Relaxed structures: bilayer AlS

The layers stand free in vacuum.

One layer alone (2 Al and 2 S atoms), relaxed in r2SCAN+rVV10:
4
Lattice="3.5613 0 0 -1.7806 3.0842 0 0 0 27" pbc="T T F"
S 0 2.056 15.14
Al 1.781 1.028 16.189
Al 1.781 1.028 18.78
S 0 2.056 19.83
